Relaxed structures from a DFT study of interstitial Zn at the Lomer edge dislocation in Si (Fd-3m)

They can include metastable forms and reference structures, such as a clean host or a free molecule. Learned potentials proposed many of the starting structures, and made any amorphous part.

The defect in the dipole's cell (Si560Zn, charge +2, net moment 0.2 μB), relaxed in r2SCAN:
561
Lattice="19.118 -19.3038 -1.9265 19.1181 19.3038 1.9234 0 0 15.3992" pbc="T T T"
Si 19.203 -17.249 -0.001
Si 21.218 -15.867 -0.002
Si 17.397 -15.837 0
Si 15.895 -11.681 -0.002
Si 19.628 -11.74 -0.002
Si 23.466 -11.737 -0.002
Si 12.126 -11.557 -0.002
Si 25.448 -10.378 0
Si 10.195 -10.292 -0.001
Si 14.051 -10.294 -0.001
Si 17.783 -10.319 -0.002
Si 21.551 -10.347 -0.002
Si 8.27 -6.473 0
Si 12.11 -6.472 -0.001
Si 15.819 -6.309 -0.002
Si 19.521 -6.193 -0.002
Si 23.377 -6.175 -0.005
Si 27.349 -6.073 0.043
Si 31.296 -6.044 -0.004
Si 10.191 -5.237 0
Si 6.489 -5.022 0
Si 13.894 -5.02 0
Si 17.572 -4.811 -0.001
Si 21.384 -4.802 0
Si 25.255 -4.731 0.014
Si 33.352 -4.738 -0.001
Si 29.346 -4.563 0.018
Si 9 -1.244 0
Si 11.38 -1.244 0.001
Si 5.413 -0.765 0
Si 14.965 -0.762 -0.001
Si 1.547 -0.709 0.001
Si 18.834 -0.706 0.001
Si 35.916 -0.665 -0.001
Si 22.687 -0.637 0.016
Si 26.649 -0.533 0.02
Si 31.995 -0.521 0.013
Si 18.852 -18.593 1.923
Si 17.584 -14.483 1.924
Si 21.395 -14.497 1.923
Si 19.534 -13.106 1.924
Si 23.395 -13.138 1.924
Si 15.827 -12.993 1.923
Si 10.192 -9.012 1.924
Si 14.048 -9.01 1.923
Si 17.781 -8.983 1.923
Si 21.548 -8.955 1.922
Si 25.437 -8.949 1.929
Si 29.327 -8.943 1.929
Si 8.261 -7.746 1.925
Si 12.126 -7.746 1.924
Si 15.893 -7.621 1.924
Si 19.625 -7.56 1.923
Si 23.467 -7.57 1.927
Si 10.19 -3.992 1.925
Si 6.582 -3.722 1.925
Si 13.798 -3.72 1.924
Si 17.379 -3.456 1.923
Si 21.207 -3.432 1.924
Si 25.155 -3.327 1.935
Si 33.472 -3.342 1.925
Si 29.32 -3.092 1.935
Si 8.503 -2.476 1.925
Si 11.878 -2.476 1.925
Si 4.986 -2.096 1.925
Si 15.395 -2.093 1.924
Si 19.191 -2.048 1.925
Si 23.045 -2.01 1.924
Si 35.576 -2.018 1.923
Si 27.057 -1.892 1.93
Si 31.583 -1.888 1.923
Si 7.939 1.895 1.925
Si 12.443 1.896 1.925
Si 3.941 2.021 1.925
Si 16.443 2.022 1.925
Si 20.293 2.065 1.931
Si 24.101 2.102 1.927
Si 34.532 2.108 1.928
Si 27.624 2.474 1.921
Si 31.004 2.478 1.922
Si 10.191 3.11 1.925
Si 6.044 3.343 1.924
Si 14.339 3.343 1.925
Si 18.281 3.444 1.928
Si 22.115 3.462 1.927
Si 25.705 3.722 1.922
Si 32.926 3.722 1.921
Si 29.314 3.991 1.921
Si 8.258 7.478 1.925
Si 12.134 7.479 1.925
Si 16.037 7.57 1.925
Si 19.877 7.562 1.925
Si 23.611 7.622 1.924
Si 27.379 7.746 1.922
Si 10.196 8.917 1.927
Si 14.057 8.934 1.925
Si 17.955 8.957 1.925
Si 21.722 8.984 1.924
Si 25.456 9.01 1.924
Si 23.681 12.994 1.924
Si 16.12 13.133 1.925
Si 19.98 13.108 1.925
Si 18.118 14.498 1.925
Si 21.93 14.489 1.924
Si 27.377 -7.528 1.975
Si 19.201 -17.25 3.848
Si 21.216 -15.868 3.847
Si 17.393 -15.841 3.847
Si 15.894 -11.681 3.848
Si 19.629 -11.738 3.847
Si 23.465 -11.738 3.849
Si 12.125 -11.559 3.848
Si 10.195 -10.292 3.849
Si 14.05 -10.294 3.849
Si 17.783 -10.319 3.848
Si 21.551 -10.345 3.848
Si 8.27 -6.472 3.85
Si 12.111 -6.472 3.849
Si 15.821 -6.309 3.848
Si 19.526 -6.192 3.847
Si 23.392 -6.165 3.848
Si 31.28 -6.034 3.849
Si 10.191 -5.237 3.85
Si 13.895 -5.021 3.849
Si 17.575 -4.812 3.848
Si 21.391 -4.804 3.848
Si 25.284 -4.74 3.849
Si 33.342 -4.74 3.848
Si 29.318 -4.572 3.849
Si 9 -1.244 3.849
Si 11.38 -1.244 3.85
Si 5.412 -0.765 3.85
Si 14.968 -0.763 3.849
Si 1.543 -0.709 3.85
Si 18.84 -0.706 3.849
Si 35.909 -0.666 3.847
Si 31.969 -0.54 3.85
Si 7.544 0.546 3.849
Si 12.837 0.547 3.849
Si 3.604 0.669 3.85
Si 16.779 0.67 3.85
Si 20.652 0.715 3.85
Si 24.529 0.767 3.849
Si 34.103 0.769 3.847
Si 28.126 1.244 3.847
Si 30.507 1.244 3.847
Si 10.193 4.571 3.85
Si 6.169 4.739 3.849
Si 25.608 5.022 3.848
Si 33.018 5.023 3.846
Si 29.312 5.236 3.846
Si 23.682 6.31 3.849
Si 27.393 6.472 3.848
Si 31.234 6.472 3.846
Si 17.958 10.346 3.85
Si 21.723 10.319 3.849
Si 25.454 10.294 3.848
Si 14.061 10.369 3.849
Si 19.88 11.742 3.85
Si 23.611 11.682 3.849
Si 22.12 15.844 3.849
Si 18.297 15.868 3.85
Si 20.311 17.253 3.848
Si 25.445 -10.378 3.854
Si 27.351 -6.029 3.856
Si 6.488 -5.022 3.85
Si 22.714 -0.66 3.85
Si 26.662 -0.54 3.853
Si 14.216 4.74 3.85
Si 18.104 4.811 3.852
Si 21.924 4.817 3.85
Si 8.231 6.032 3.85
Si 12.155 6.032 3.851
Si 16.105 6.17 3.851
Si 19.973 6.196 3.85
Si 16.041 11.733 3.851
Si 12.135 11.819 3.854
Si 18.851 -18.593 5.773
Si 17.584 -14.483 5.77
Si 21.394 -14.499 5.772
Si 19.534 -13.106 5.771
Si 23.393 -13.141 5.772
Si 15.827 -12.994 5.772
Si 10.191 -9.012 5.774
Si 14.048 -9.01 5.773
Si 17.781 -8.983 5.772
Si 21.549 -8.954 5.772
Si 25.446 -8.935 5.772
Si 29.316 -8.928 5.772
Si 8.261 -7.746 5.775
Si 12.126 -7.746 5.774
Si 15.893 -7.621 5.773
Si 19.626 -7.56 5.772
Si 23.467 -7.57 5.772
Si 27.376 -7.488 5.772
Si 10.19 -3.992 5.774
Si 6.582 -3.721 5.775
Si 13.798 -3.721 5.773
Si 17.38 -3.456 5.772
Si 21.21 -3.432 5.772
Si 25.16 -3.338 5.772
Si 33.468 -3.342 5.772
Si 29.317 -3.105 5.772
Si 8.503 -2.476 5.774
Si 11.878 -2.475 5.775
Si 4.986 -2.097 5.775
Si 15.396 -2.094 5.773
Si 19.195 -2.049 5.773
Si 23.052 -2.016 5.772
Si 35.572 -2.019 5.772
Si 27.059 -1.896 5.772
Si 31.574 -1.893 5.772
Si 7.939 1.895 5.774
Si 12.444 1.895 5.774
Si 3.939 2.021 5.774
Si 16.444 2.022 5.774
Si 20.302 2.057 5.773
Si 24.103 2.099 5.773
Si 34.526 2.102 5.771
Si 27.626 2.477 5.771
Si 31.004 2.478 5.772
Si 10.191 3.11 5.774
Si 6.044 3.342 5.774
Si 14.34 3.341 5.774
Si 18.287 3.439 5.775
Si 22.118 3.461 5.774
Si 25.705 3.721 5.773
Si 32.926 3.722 5.771
Si 29.315 3.992 5.772
Si 8.258 7.48 5.775
Si 12.135 7.477 5.777
Si 16.035 7.573 5.774
Si 19.877 7.563 5.775
Si 23.611 7.622 5.773
Si 27.379 7.746 5.772
Si 10.198 8.917 5.78
Si 14.056 8.935 5.775
Si 17.954 8.957 5.775
Si 21.723 8.984 5.774
Si 25.457 9.01 5.773
Si 23.68 12.994 5.774
Si 16.115 13.136 5.774
Si 19.977 13.109 5.774
Si 18.114 14.498 5.774
Si 21.927 14.489 5.774
Si 19.203 -17.25 7.697
Si 21.217 -15.868 7.697
Si 17.397 -15.837 7.694
Si 15.895 -11.681 7.697
Si 19.628 -11.739 7.697
Si 23.465 -11.738 7.694
Si 12.126 -11.557 7.698
Si 25.445 -10.379 7.69
Si 10.195 -10.292 7.699
Si 14.051 -10.294 7.698
Si 17.783 -10.319 7.697
Si 21.551 -10.346 7.696
Si 8.27 -6.472 7.699
Si 12.111 -6.472 7.698
Si 15.821 -6.309 7.697
Si 19.526 -6.192 7.696
Si 23.392 -6.165 7.695
Si 27.351 -6.029 7.688
Si 31.279 -6.034 7.696
Si 10.191 -5.237 7.699
Si 6.488 -5.022 7.7
Si 13.896 -5.021 7.699
Si 17.575 -4.812 7.697
Si 21.391 -4.804 7.696
Si 25.284 -4.74 7.695
Si 33.342 -4.74 7.696
Si 29.318 -4.572 7.696
Si 9 -1.244 7.699
Si 11.38 -1.243 7.7
Si 5.412 -0.765 7.699
Si 14.968 -0.763 7.697
Si 1.543 -0.709 7.699
Si 18.84 -0.706 7.697
Si 22.714 -0.66 7.694
Si 35.909 -0.666 7.695
Si 26.662 -0.54 7.691
Si 31.969 -0.54 7.694
Si 7.544 0.546 7.699
Si 12.837 0.546 7.699
Si 3.604 0.669 7.699
Si 16.779 0.67 7.699
Si 20.653 0.715 7.697
Si 24.529 0.768 7.697
Si 34.103 0.769 7.695
Si 28.126 1.244 7.696
Si 30.507 1.244 7.697
Si 10.194 4.57 7.699
Si 6.169 4.739 7.698
Si 14.218 4.737 7.699
Si 18.104 4.811 7.696
Si 21.925 4.817 7.697
Si 25.608 5.022 7.697
Si 33.018 5.023 7.696
Si 29.312 5.236 7.698
Si 8.232 6.032 7.699
Si 12.157 6.029 7.699
Si 16.106 6.17 7.698
Si 19.974 6.195 7.699
Si 23.682 6.31 7.699
Si 27.394 6.472 7.697
Si 31.234 6.471 7.697
Si 17.956 10.347 7.699
Si 21.723 10.32 7.699
Si 25.454 10.294 7.698
Si 14.059 10.37 7.699
Si 16.039 11.734 7.699
Si 19.879 11.742 7.699
Si 23.611 11.682 7.699
Si 12.133 11.82 7.699
Si 22.119 15.844 7.699
Si 18.295 15.868 7.699
Si 20.309 17.252 7.698
Si 18.856 -18.591 9.622
Si 17.583 -14.484 9.621
Si 21.396 -14.498 9.622
Si 19.533 -13.106 9.621
Si 23.395 -13.138 9.621
Si 15.828 -12.993 9.622
Si 10.192 -9.012 9.623
Si 14.048 -9.01 9.623
Si 17.781 -8.983 9.621
Si 21.548 -8.956 9.621
Si 25.437 -8.95 9.615
Si 29.327 -8.943 9.615
Si 8.261 -7.746 9.624
Si 12.126 -7.746 9.624
Si 15.893 -7.621 9.623
Si 19.625 -7.56 9.621
Si 23.467 -7.571 9.617
Si 27.377 -7.529 9.569
Si 10.19 -3.992 9.624
Si 6.582 -3.721 9.625
Si 13.798 -3.72 9.623
Si 17.379 -3.456 9.621
Si 21.207 -3.432 9.619
Si 25.155 -3.327 9.609
Si 33.471 -3.342 9.62
Si 29.32 -3.092 9.609
Si 8.503 -2.476 9.624
Si 11.878 -2.476 9.624
Si 4.986 -2.096 9.624
Si 15.395 -2.093 9.623
Si 19.191 -2.048 9.622
Si 23.045 -2.01 9.62
Si 35.575 -2.018 9.62
Si 27.057 -1.892 9.614
Si 31.583 -1.887 9.621
Si 7.939 1.895 9.624
Si 12.444 1.896 9.623
Si 3.94 2.021 9.624
Si 16.444 2.021 9.623
Si 20.293 2.065 9.615
Si 24.102 2.102 9.618
Si 34.532 2.108 9.614
Si 27.624 2.474 9.622
Si 31.004 2.477 9.622
Si 10.191 3.11 9.623
Si 6.044 3.342 9.623
Si 14.341 3.341 9.624
Si 18.282 3.444 9.621
Si 22.116 3.462 9.622
Si 25.706 3.722 9.624
Si 32.926 3.722 9.621
Si 29.314 3.991 9.623
Si 8.258 7.48 9.623
Si 12.135 7.477 9.621
Si 16.037 7.57 9.623
Si 19.877 7.562 9.623
Si 23.611 7.622 9.623
Si 27.379 7.746 9.622
Si 10.199 8.917 9.617
Si 14.057 8.934 9.622
Si 17.955 8.956 9.623
Si 21.723 8.984 9.623
Si 25.456 9.01 9.623
Si 23.68 12.994 9.623
Si 16.114 13.136 9.623
Si 19.978 13.109 9.623
Si 18.114 14.498 9.623
Si 21.928 14.489 9.623
Si 19.203 -17.249 11.548
Si 21.218 -15.867 11.547
Si 17.396 -15.838 11.547
Si 15.895 -11.681 11.547
Si 19.628 -11.74 11.547
Si 23.466 -11.737 11.546
Si 12.126 -11.558 11.548
Si 25.448 -10.378 11.544
Si 10.195 -10.291 11.549
Si 14.051 -10.294 11.548
Si 17.783 -10.319 11.547
Si 21.55 -10.347 11.546
Si 8.27 -6.472 11.549
Si 12.11 -6.473 11.548
Si 15.819 -6.309 11.547
Si 19.521 -6.194 11.546
Si 23.377 -6.175 11.548
Si 27.349 -6.074 11.501
Si 31.296 -6.045 11.548
Si 10.191 -5.237 11.549
Si 6.489 -5.022 11.549
Si 13.894 -5.021 11.548
Si 17.572 -4.811 11.546
Si 21.384 -4.802 11.544
Si 25.256 -4.732 11.53
Si 33.352 -4.738 11.545
Si 29.346 -4.563 11.526
Si 8.999 -1.244 11.548
Si 11.38 -1.244 11.549
Si 5.413 -0.765 11.549
Si 14.965 -0.762 11.547
Si 1.547 -0.709 11.548
Si 18.834 -0.706 11.545
Si 35.916 -0.665 11.543
Si 22.686 -0.637 11.529
Si 26.649 -0.533 11.524
Si 31.995 -0.521 11.531
Si 7.545 0.546 11.549
Si 12.835 0.547 11.548
Si 3.606 0.669 11.549
Si 16.777 0.67 11.549
Si 20.635 0.73 11.539
Si 24.517 0.772 11.546
Si 34.119 0.781 11.539
Si 28.126 1.243 11.55
Si 30.51 1.244 11.549
Si 10.194 4.57 11.548
Si 6.17 4.739 11.548
Si 14.217 4.739 11.548
Si 18.106 4.81 11.548
Si 21.924 4.816 11.547
Si 25.608 5.023 11.548
Si 33.019 5.023 11.545
Si 29.313 5.238 11.546
Si 8.232 6.032 11.547
Si 12.155 6.032 11.547
Si 16.106 6.169 11.549
Si 19.974 6.196 11.549
Si 23.681 6.31 11.548
Si 27.393 6.473 11.547
Si 31.235 6.472 11.546
Si 17.958 10.346 11.548
Si 21.723 10.319 11.548
Si 25.454 10.294 11.548
Si 14.062 10.368 11.548
Si 16.041 11.733 11.547
Si 19.88 11.741 11.548
Si 23.611 11.682 11.548
Si 12.135 11.819 11.543
Si 22.12 15.844 11.548
Si 18.297 15.868 11.548
Si 20.311 17.253 11.547
Si 18.856 -18.591 13.473
Si 17.583 -14.484 13.473
Si 21.396 -14.497 13.472
Si 19.534 -13.106 13.472
Si 23.396 -13.138 13.472
Si 15.828 -12.993 13.472
Si 10.192 -9.012 13.473
Si 14.048 -9.01 13.472
Si 17.781 -8.983 13.472
Si 21.545 -8.958 13.472
Si 25.438 -8.949 13.472
Si 29.326 -8.944 13.472
Si 8.261 -7.746 13.474
Si 12.126 -7.746 13.474
Si 15.893 -7.621 13.473
Si 19.624 -7.559 13.472
Si 23.464 -7.575 13.471
Si 27.378 -7.518 13.472
Zn 27.307 -4.471 13.471
Si 10.19 -3.993 13.474
Si 6.584 -3.722 13.475
Si 13.794 -3.722 13.473
Si 17.369 -3.457 13.472
Si 21.175 -3.442 13.472
Si 25.053 -3.289 13.471
Si 33.514 -3.349 13.472
Si 29.412 -3.046 13.472
Si 8.504 -2.476 13.474
Si 11.877 -2.475 13.474
Si 4.99 -2.096 13.474
Si 15.389 -2.091 13.473
Si 19.179 -2.046 13.473
Si 22.95 -1.953 13.472
Si 35.598 -2.015 13.471
Si 27.035 -1.85 13.472
Si 31.684 -1.846 13.472
Si 7.939 1.895 13.474
Si 12.443 1.896 13.474
Si 3.941 2.021 13.474
Si 16.443 2.023 13.474
Si 20.297 2.061 13.473
Si 24.1 2.102 13.473
Si 34.53 2.106 13.471
Si 27.625 2.478 13.471
Si 31.004 2.48 13.472
Si 10.191 3.11 13.473
Si 6.045 3.343 13.473
Si 14.339 3.343 13.474
Si 18.284 3.442 13.474
Si 22.115 3.463 13.474
Si 25.704 3.722 13.473
Si 32.927 3.724 13.471
Si 29.315 3.994 13.472
Si 8.258 7.478 13.473
Si 12.135 7.478 13.472
Si 16.037 7.57 13.473
Si 19.877 7.562 13.474
Si 23.61 7.622 13.473
Si 27.379 7.747 13.472
Si 10.196 8.917 13.47
Si 14.057 8.933 13.472
Si 17.955 8.956 13.473
Si 21.722 8.984 13.474
Si 25.456 9.01 13.473
Si 23.681 12.994 13.473
Si 16.12 13.133 13.472
Si 19.98 13.108 13.473
Si 18.118 14.499 13.473
Si 21.929 14.489 13.473
Si 7.545 0.547 15.399
Si 12.835 0.547 15.399
Si 3.606 0.669 15.399
Si 16.776 0.671 15.399
Si 20.636 0.729 15.407
Si 24.517 0.773 15.4
Si 34.119 0.781 15.402
Si 28.126 1.243 15.393
Si 30.51 1.244 15.395
Si 10.193 4.57 15.399
Si 6.17 4.739 15.398
Si 14.216 4.739 15.399
Si 18.105 4.81 15.4
Si 21.924 4.816 15.4
Si 25.608 5.023 15.397
Si 33.019 5.024 15.396
Si 29.313 5.238 15.397
Si 8.232 6.032 15.398
Si 12.155 6.033 15.399
Si 16.106 6.169 15.399
Si 19.973 6.196 15.4
Si 23.681 6.31 15.398
Si 27.393 6.473 15.397
Si 31.235 6.472 15.397
Si 17.958 10.346 15.399
Si 21.723 10.319 15.399
Si 25.454 10.294 15.398
Si 14.065 10.366 15.398
Si 16.041 11.734 15.399
Si 19.88 11.742 15.399
Si 23.611 11.682 15.398
Si 12.137 11.814 15.398
Si 22.126 15.844 15.398
Si 18.311 15.866 15.398
Si 20.319 17.253 15.398
